Relaxed surfaces of Si13Hf12 (Pmmn)

Miller indices refer to the conventional cell with roughly a = 3.7 Å, b = 3.7 Å, c = 61.2 Å. A slab's termination, or an adsorbate's site, needn't be the most stable one. Unless it was free, the lattice is the bulk crystal's, which may come from another functional.

A (0 1 10) slab (96 Hf and 104 Si atoms), relaxed in r2SCAN with the first 138 atoms held:
200
Lattice="3.6965 0 0 0 71.573 0 0 0 31.9903" pbc="T T F"
Si 0.924 11.055 11.717
Si 0.924 0.213 11.781
Si 0.924 14.478 11.812
Hf 2.772 25.176 11.835
Hf 0.924 53.835 11.817
Hf 2.772 28.589 11.935
Hf 0.924 57.249 11.916
Si 2.772 67.955 11.935
Si 0.924 39.294 11.954
Si 2.772 6.33 12.412
Si 2.772 20.585 12.449
Si 0.924 49.246 12.429
Hf 2.772 59.951 12.448
Hf 0.924 31.292 12.466
Hf 2.772 63.365 12.547
Si 0.924 2.5 12.565
Si 0.924 16.754 12.601
Hf 0.924 34.706 12.566
Si 2.772 45.411 12.584
Si 0.924 26.702 13.079
Hf 2.772 37.408 13.097
Si 2.772 55.363 13.06
Hf 0.924 66.069 13.078
Si 2.772 8.606 13.202
Si 2.772 22.871 13.232
Hf 2.772 40.822 13.197
Si 0.924 51.528 13.215
Hf 0.924 69.481 13.179
Si 2.772 12.029 13.296
Hf 2.772 0.615 13.707
Si 2.772 32.819 13.71
Hf 0.924 43.525 13.728
Si 0.924 61.479 13.691
Hf 2.772 4.02 13.812
Hf 2.772 14.778 13.799
Hf 0.924 46.939 13.828
Si 2.772 57.645 13.846
Hf 2.772 18.268 13.853
Si 0.924 28.985 13.864
Hf 0.924 6.74 14.333
Si 0.924 38.936 14.341
Si 2.772 67.596 14.322
Hf 0.924 10.23 14.387
Hf 0.924 20.987 14.374
Hf 2.772 49.642 14.359
Hf 0.924 24.393 14.479
Si 2.772 35.101 14.496
Hf 2.772 53.056 14.459
Si 0.924 63.761 14.477
Si 0.924 12.979 14.89
Si 0.924 2.137 14.954
Si 0.924 16.401 14.985
Hf 2.772 27.1 15.008
Si 2.772 45.053 14.971
Hf 0.924 55.758 14.99
Hf 2.772 30.512 15.108
Si 0.924 41.218 15.127
Hf 0.924 59.173 15.089
Si 2.772 69.878 15.108
Si 2.772 8.253 15.585
Si 2.772 22.508 15.622
Hf 0.924 33.215 15.639
Si 0.924 51.17 15.602
Hf 2.772 61.875 15.621
Si 0.924 4.423 15.738
Hf 0.924 36.629 15.739
Hf 2.772 65.289 15.72
Si 0.924 18.678 15.774
Si 2.772 47.335 15.757
Si 2.772 57.286 16.233
Si 0.924 28.626 16.252
Hf 2.772 39.332 16.27
Hf 0.924 67.992 16.251
Si 2.772 10.53 16.375
Si 2.772 24.795 16.405
Hf 2.772 42.746 16.37
Si 0.924 53.452 16.388
Hf 0.924 71.405 16.352
Si 2.772 13.953 16.469
Hf 2.772 2.539 16.88
Si 2.772 34.743 16.882
Hf 0.924 45.449 16.901
Si 0.924 63.403 16.864
Hf 2.772 5.944 16.985
Hf 2.772 16.702 16.972
Hf 2.772 20.192 17.026
Si 0.924 30.909 17.037
Hf 0.924 48.863 17.001
Si 2.772 59.569 17.019
Hf 0.924 8.663 17.506
Hf 0.924 22.911 17.547
Si 0.924 40.86 17.513
Hf 2.772 51.565 17.532
Si 2.772 69.519 17.495
Hf 0.924 12.153 17.56
Hf 2.772 54.98 17.631
Si 0.924 65.685 17.65
Hf 0.924 26.316 17.652
Si 2.772 37.025 17.669
Si 0.924 4.061 18.127
Si 0.924 14.902 18.063
Si 2.772 46.976 18.144
Si 0.924 18.325 18.158
Hf 2.772 29.023 18.18
Hf 0.924 57.682 18.163
Si 2.772 0.229 18.281
Hf 2.772 32.436 18.281
Si 0.924 43.142 18.3
Hf 0.924 61.096 18.262
Si 2.772 10.177 18.758
Si 2.772 24.432 18.795
Hf 0.924 35.139 18.812
Si 0.924 53.093 18.775
Hf 2.772 63.799 18.794
Si 0.924 6.347 18.911
Si 0.924 20.602 18.947
Hf 0.924 38.553 18.912
Si 2.772 49.258 18.93
Hf 2.772 67.213 18.893
Si 0.924 30.55 19.425
Hf 2.772 41.255 19.443
Si 2.772 59.21 19.406
Hf 0.924 69.916 19.424
Hf 0.924 1.755 19.525
Si 2.772 12.454 19.548
Hf 2.772 44.67 19.543
Si 2.772 15.876 19.642
Si 2.772 26.718 19.578
Si 0.924 55.375 19.561
Si 0.924 65.327 20.037
Hf 2.772 4.462 20.053
Hf 2.772 18.625 20.145
Si 2.772 36.667 20.055
Hf 0.924 47.372 20.074
Hf 2.772 7.868 20.158
Hf 2.772 22.115 20.199
Si 0.924 32.833 20.21
Hf 0.924 50.786 20.174
Si 2.772 53.493 7.581
Si 0.924 59.747 8.191
Hf 0.924 51.936 8.798
Hf 0.924 55.128 8.772
Si 2.772 65.868 8.83
Hf 2.772 58.059 9.292
Si 0.924 0.405 9.444
Hf 2.772 61.323 9.412
Si 0.924 14.643 9.483
Hf 0.924 64.177 9.939
Si 0.924 49.407 10.006
Si 2.772 53.388 9.955
Si 2.772 6.505 10.096
Si 2.772 20.779 10.111
Hf 0.924 67.447 10.051
Si 2.772 10.271 10.261
Si 0.924 59.53 10.54
Si 2.772 55.73 10.633
Hf 2.772 70.287 10.573
Hf 2.772 1.99 10.67
Hf 2.772 12.907 10.698
Hf 2.772 16.251 10.732
Si 0.924 26.928 10.749
Hf 0.924 4.852 11.22
Hf 0.924 8.273 11.244
Hf 0.924 19.091 11.227
Si 2.772 65.65 11.174
Hf 0.924 22.371 11.337
Hf 2.772 47.802 11.29
Hf 2.772 51.063 11.287
Si 0.924 61.848 11.287
Si 2.772 33.051 11.379
Si 2.772 -0.002 20.612
Hf 0.924 10.676 20.63
Hf 0.924 14.018 20.661
Hf 0.924 24.943 20.694
Si 0.924 42.773 20.703
Hf 2.772 53.558 20.703
Hf 2.772 56.819 20.7
Hf 0.924 28.219 20.786
Si 2.772 38.971 20.816
Si 0.924 16.643 21.109
Si 0.924 6.122 21.242
Si 0.924 20.417 21.269
Hf 2.772 31.046 21.317
Hf 2.772 34.332 21.418
Si 0.924 45.091 21.45
Si 2.772 48.891 21.357
Si 2.772 12.286 21.876
Si 2.772 26.532 21.916
Hf 0.924 37.176 21.94
Si 2.772 51.233 22.035
Si 0.924 55.214 21.984
Hf 0.924 40.445 22.05
Si 0.924 32.637 22.546
Hf 2.772 43.298 22.578
Hf 2.772 46.563 22.699
Si 2.772 38.755 23.161
Hf 0.924 49.493 23.218
Hf 0.924 52.685 23.192
Si 0.924 44.874 23.799
Si 2.772 51.128 24.409

A (001) slab (24 Hf and 26 Si atoms), relaxed in r2SCAN:
50
Lattice="3.6965 0 0 0 3.7106 0 0 0 74.1679" pbc="T T F"
Hf 2.772 2.783 7.681
Si 0.924 0.928 7.8
Si 0.924 2.783 9.692
Hf 2.772 0.928 10.338
Hf 0.924 2.783 12.406
Si 2.772 0.928 13.043
Si 2.772 2.783 14.603
Hf 0.924 0.928 15.279
Hf 2.772 2.783 17.309
Si 0.924 0.928 17.967
Si 0.924 2.783 19.516
Hf 2.772 0.928 20.179
Hf 0.924 2.783 22.215
Si 2.772 0.928 22.872
Si 2.772 2.783 24.418
Hf 0.924 0.928 25.08
Hf 2.772 2.783 27.119
Si 0.924 0.928 27.773
Si 0.924 2.783 29.322
Hf 2.772 0.928 29.975
Hf 0.924 2.783 32.03
Si 2.772 0.928 32.675
Si 2.772 2.783 34.212
Hf 0.924 0.928 34.987
Si 2.772 0.928 37.092
Si 0.924 2.783 37.076
Hf 2.772 2.783 39.181
Si 0.924 0.928 39.956
Si 0.924 2.783 41.493
Hf 2.772 0.928 42.138
Hf 0.924 2.783 44.193
Si 2.772 0.928 44.846
Si 2.772 2.783 46.395
Hf 0.924 0.928 47.049
Hf 2.772 2.783 49.088
Si 0.924 0.928 49.75
Si 0.924 2.783 51.296
Hf 2.772 0.928 51.953
Hf 0.924 2.783 53.989
Si 2.772 0.928 54.652
Si 2.772 2.783 56.201
Hf 0.924 0.928 56.859
Hf 2.772 2.783 58.889
Si 0.924 0.928 59.565
Si 0.924 2.783 61.125
Hf 2.772 0.928 61.762
Hf 0.924 2.783 63.829
Si 2.772 0.928 64.476
Si 2.772 2.783 66.368
Hf 0.924 0.928 66.486

A (110) slab (96 Hf and 104 Si atoms), relaxed in r2SCAN with the first 100 atoms held:
200
Lattice="5.2376 0 0 0 61.2035 0 0 0 24.1658" pbc="T T F"
Si 3.948 0.007 10.119
Si 1.329 4.408 10.119
Hf 3.948 5.053 10.119
Hf 1.329 7.109 10.119
Si 3.948 7.763 10.119
Si 1.329 14.212 10.119
Hf 3.948 14.873 10.119
Hf 1.329 16.91 10.119
Si 3.948 17.571 10.119
Si 1.329 24.018 10.119
Hf 3.948 24.68 10.119
Hf 1.329 26.716 10.119
Si 3.948 27.378 10.119
Si 1.329 33.826 10.119
Hf 3.948 34.487 10.119
Hf 1.329 36.523 10.119
Si 3.948 37.185 10.119
Si 1.329 43.632 10.119
Hf 3.948 44.294 10.119
Hf 1.329 46.33 10.119
Si 3.948 46.991 10.119
Si 1.329 53.441 10.119
Hf 3.948 54.095 10.119
Hf 1.329 56.15 10.119
Si 3.948 56.795 10.119
Si 1.329 61.196 10.119
Hf 0.025 2.097 11.428
Si 2.644 2.871 11.428
Si 0.025 9.311 11.428
Hf 2.644 9.966 11.428
Hf 0.025 12.007 11.428
Si 2.644 12.667 11.428
Si 0.025 19.115 11.428
Hf 2.644 19.777 11.428
Hf 0.025 21.812 11.428
Si 2.644 22.474 11.428
Si 0.025 28.922 11.428
Hf 2.644 29.584 11.428
Hf 0.025 31.62 11.428
Si 2.644 32.282 11.428
Si 0.025 38.729 11.428
Hf 2.644 39.391 11.428
Hf 0.025 41.426 11.428
Si 2.644 42.088 11.428
Si 0.025 48.536 11.428
Hf 2.644 49.196 11.428
Hf 0.025 51.237 11.428
Si 2.644 51.892 11.428
Si 0.025 58.333 11.428
Hf 2.644 59.107 11.428
Si 1.339 0.007 12.738
Si 3.958 4.408 12.738
Hf 1.339 5.053 12.738
Hf 3.958 7.109 12.738
Si 1.339 7.763 12.738
Si 3.958 14.212 12.738
Hf 1.339 14.873 12.738
Hf 3.958 16.91 12.738
Si 1.339 17.571 12.738
Si 3.958 24.018 12.738
Hf 1.339 24.68 12.738
Hf 3.958 26.716 12.738
Si 1.339 27.378 12.738
Si 3.958 33.826 12.738
Hf 1.339 34.487 12.738
Hf 3.958 36.523 12.738
Si 1.339 37.185 12.738
Si 3.958 43.632 12.738
Hf 1.339 44.294 12.738
Hf 3.958 46.33 12.738
Si 1.339 46.991 12.738
Si 3.958 53.441 12.738
Hf 1.339 54.095 12.738
Hf 3.958 56.15 12.738
Si 1.339 56.795 12.738
Si 3.958 61.196 12.738
Hf 2.654 2.097 14.047
Si 0.035 2.871 14.047
Si 2.654 9.311 14.047
Hf 0.035 9.966 14.047
Hf 2.654 12.007 14.047
Si 0.035 12.667 14.047
Si 2.654 19.115 14.047
Hf 0.035 19.777 14.047
Hf 2.654 21.812 14.047
Si 0.035 22.474 14.047
Si 2.654 28.922 14.047
Hf 0.035 29.584 14.047
Hf 2.654 31.62 14.047
Si 0.035 32.282 14.047
Si 2.654 38.729 14.047
Hf 0.035 39.391 14.047
Hf 2.654 41.426 14.047
Si 0.035 42.088 14.047
Si 2.654 48.536 14.047
Hf 0.035 49.196 14.047
Hf 2.654 51.237 14.047
Si 0.035 51.892 14.047
Si 2.654 58.333 14.047
Hf 0.035 59.107 14.047
Si 3.96 4.383 7.361
Si 1.303 7.735 7.359
Si 3.915 14.216 7.362
Si 1.296 17.56 7.36
Si 3.913 24.027 7.36
Si 1.295 27.37 7.36
Si 3.913 33.834 7.36
Si 1.295 37.177 7.36
Si 3.914 43.643 7.36
Si 1.296 46.987 7.362
Si 3.922 53.468 7.359
Si 1.341 56.82 7.361
Hf 1.382 5.067 7.618
Hf 3.982 7.053 7.621
Hf 1.352 14.899 7.616
Hf 3.97 16.877 7.616
Hf 1.351 24.71 7.615
Hf 3.97 26.686 7.615
Hf 1.351 34.517 7.615
Hf 3.97 36.494 7.615
Hf 1.351 44.326 7.616
Hf 3.971 46.304 7.616
Hf 1.363 54.151 7.621
Hf 4.001 56.136 7.618
Si 4.088 0.07 7.711
Si 1.469 61.133 7.711
Si 2.678 9.353 8.545
Si 0.059 51.85 8.545
Si 0.086 2.797 8.556
Si 0.054 12.606 8.555
Si 2.672 19.171 8.552
Si 0.053 22.417 8.553
Si 2.672 28.979 8.553
Si 0.053 32.225 8.553
Si 2.672 38.786 8.553
Si 0.053 42.033 8.552
Si 2.673 48.598 8.555
Si 2.705 58.407 8.556
Hf 2.696 2.138 8.812
Hf 0.062 9.887 8.835
Hf 2.675 12.072 8.84
Hf 0.056 19.704 8.839
Hf 2.674 21.884 8.839
Hf 0.055 29.512 8.839
Hf 2.674 31.691 8.839
Hf 0.055 39.32 8.839
Hf 2.674 41.499 8.839
Hf 0.056 49.131 8.84
Hf 2.681 51.317 8.835
Hf 0.077 59.066 8.812
Hf 3.922 4.998 15.312
Hf 1.302 7.193 15.326
Hf 3.928 14.804 15.326
Hf 1.309 16.982 15.326
Hf 3.928 24.609 15.326
Hf 1.309 26.788 15.326
Hf 3.927 34.416 15.326
Hf 1.309 36.594 15.326
Hf 3.928 44.221 15.326
Hf 1.309 46.399 15.326
Hf 3.92 54.01 15.326
Hf 1.303 56.205 15.312
Si 1.323 0.002 15.36
Si 3.942 -0.002 15.36
Si 1.298 4.484 15.605
Si 3.921 7.712 15.622
Si 1.311 14.27 15.61
Si 3.93 17.515 15.613
Si 1.311 24.075 15.612
Si 3.93 27.321 15.613
Si 1.311 33.882 15.613
Si 3.93 37.128 15.612
Si 1.311 43.688 15.613
Si 3.929 46.933 15.61
Si 1.303 53.491 15.622
Si 3.917 56.72 15.605
Hf 0.035 2.139 16.48
Hf 2.654 59.065 16.48
Hf 2.628 10.004 16.552
Hf 0.012 11.982 16.552
Hf 2.632 19.807 16.55
Hf 0.014 21.784 16.55
Hf 2.632 29.614 16.55
Hf 0.013 31.59 16.55
Hf 2.632 39.42 16.55
Hf 0.014 41.396 16.55
Hf 2.631 49.221 16.552
Hf 0.01 51.199 16.552
Si 2.656 2.926 16.768
Si 0.065 9.326 16.809
Si 2.688 12.662 16.805
Si 0.07 19.124 16.806
Si 2.689 22.467 16.805
Si 0.069 28.93 16.805
Si 2.688 32.273 16.805
Si 0.07 38.737 16.805
Si 2.688 42.079 16.806
Si 0.069 48.541 16.805
Si 2.684 51.878 16.809
Si 0.037 58.278 16.768
